Relaxed surfaces of Ag2Al2Te3Se (C2)

Miller indices refer to the conventional cell with roughly a = 13.3 Å, b = 6.4 Å, c = 6.3 Å, beta = 117.6°. A slab's termination, or an adsorbate's site, needn't be the most stable one. Unless it was free, the lattice is the bulk crystal's, which may come from another functional.

A (101) slab (8 Ag, 8 Al, 4 Se and 12 Te atoms), relaxed in r2SCAN+rVV10 with the first 16 atoms held:
32
Lattice="6.2893 0 0 0 16.9378 0 0 0 21.0554" pbc="T T F"
Al 3.011 8.758 9.44
Te 1.484 10.877 9.368
Ag 3.153 13.083 9.353
Te 1.484 2.582 9.534
Al 3.011 4.701 9.463
Se 1.706 6.73 9.451
Te 1.33 15.199 9.451
Ag 3.153 0.376 9.55
Te 4.628 4.651 11.521
Ag 0.008 6.858 11.505
Se 4.851 0.504 11.604
Al 6.155 2.532 11.593
Te 4.475 8.973 11.604
Al 6.155 15.413 11.615
Ag 0.008 11.088 11.703
Te 4.628 13.294 11.687
Te 4.293 0.083 6.967
Te 4.135 4.587 7.158
Se 4.726 13.003 7.156
Te 4.475 8.878 7.279
Al 5.537 15.121 7.916
Ag 5.513 2.359 7.954
Al 5.598 11.018 8.019
Ag 5.774 6.459 8.162
Ag 2.63 0.775 12.894
Al 2.453 13.153 13.036
Ag 2.369 4.875 13.101
Al 2.393 9.05 13.139
Te 1.331 15.294 13.776
Te 0.991 2.647 13.897
Se 1.581 11.168 13.899
Te 1.148 7.151 14.089

A (101) slab with H added as an adsorbate (8 Ag, 8 Al, 1 H, 4 Se and 12 Te atoms, net moment 1 μB), relaxed in r2SCAN+rVV10 with the first 16 atoms held:
33
Lattice="6.2893 0 0 0 16.9378 0 0 0 21.0554" pbc="T T F"
Te 4.293 0.083 5.717
Te 4.135 4.587 5.908
Se 4.726 13.003 5.906
Te 4.475 8.878 6.029
Ag 5.513 2.359 6.704
Al 5.537 15.121 6.666
Al 5.598 11.018 6.769
Ag 5.774 6.459 6.912
Te 1.484 10.877 8.118
Ag 3.153 13.083 8.103
Al 3.011 4.701 8.213
Se 1.706 6.73 8.201
Al 3.011 8.758 8.19
Te 1.33 15.199 8.201
Ag 3.153 0.376 8.3
Te 1.484 2.582 8.284
Te 4.632 4.639 10.309
Se 4.923 0.463 10.358
Al 6.257 2.503 10.435
Ag 0.236 6.76 10.436
Te 4.427 8.949 10.37
Te 4.611 13.3 10.399
Ag 0.039 11.108 10.518
Al 6.235 15.368 10.467
Ag 2.709 0.651 11.718
Ag 2.494 5.214 11.874
Al 2.38 9.2 11.957
Al 3.031 13.236 12.527
Te 1.303 2.774 12.623
Te 1.389 15.322 12.611
Se 1.57 11.273 12.65
Te 1.144 7.261 13.003
H 3.925 13.278 13.828

A (101) slab (8 Ag, 8 Al, 4 Se and 12 Te atoms), relaxed in r2SCAN+rVV10 with the first 16 atoms held:
32
Lattice="6.2893 0 0 0 16.9378 0 0 0 21.0554" pbc="T T F"
Te 4.293 0.083 5.717
Te 4.135 4.587 5.908
Se 4.726 13.003 5.906
Te 4.475 8.878 6.029
Ag 5.513 2.359 6.704
Al 5.537 15.121 6.666
Al 5.598 11.018 6.769
Ag 5.774 6.459 6.912
Te 1.484 10.877 8.118
Ag 3.153 13.083 8.103
Al 3.011 4.701 8.213
Se 1.706 6.73 8.201
Al 3.011 8.758 8.19
Te 1.33 15.199 8.201
Ag 3.153 0.376 8.3
Te 1.484 2.582 8.284
Se 4.894 0.503 10.317
Te 4.581 4.655 10.353
Te 4.465 8.868 10.361
Te 4.711 13.242 10.388
Al 6.198 15.48 10.418
Al 6.255 2.572 10.469
Ag 0.328 6.61 10.469
Ag 0.05 10.96 10.523
Ag 2.699 0.761 11.653
Al 2.543 13.142 11.744
Al 2.417 9.056 11.916
Ag 2.348 4.921 11.974
Te 1.413 15.275 12.535
Se 1.642 11.188 12.665
Te 1.081 2.612 12.755
Te 1.195 7.21 13.023
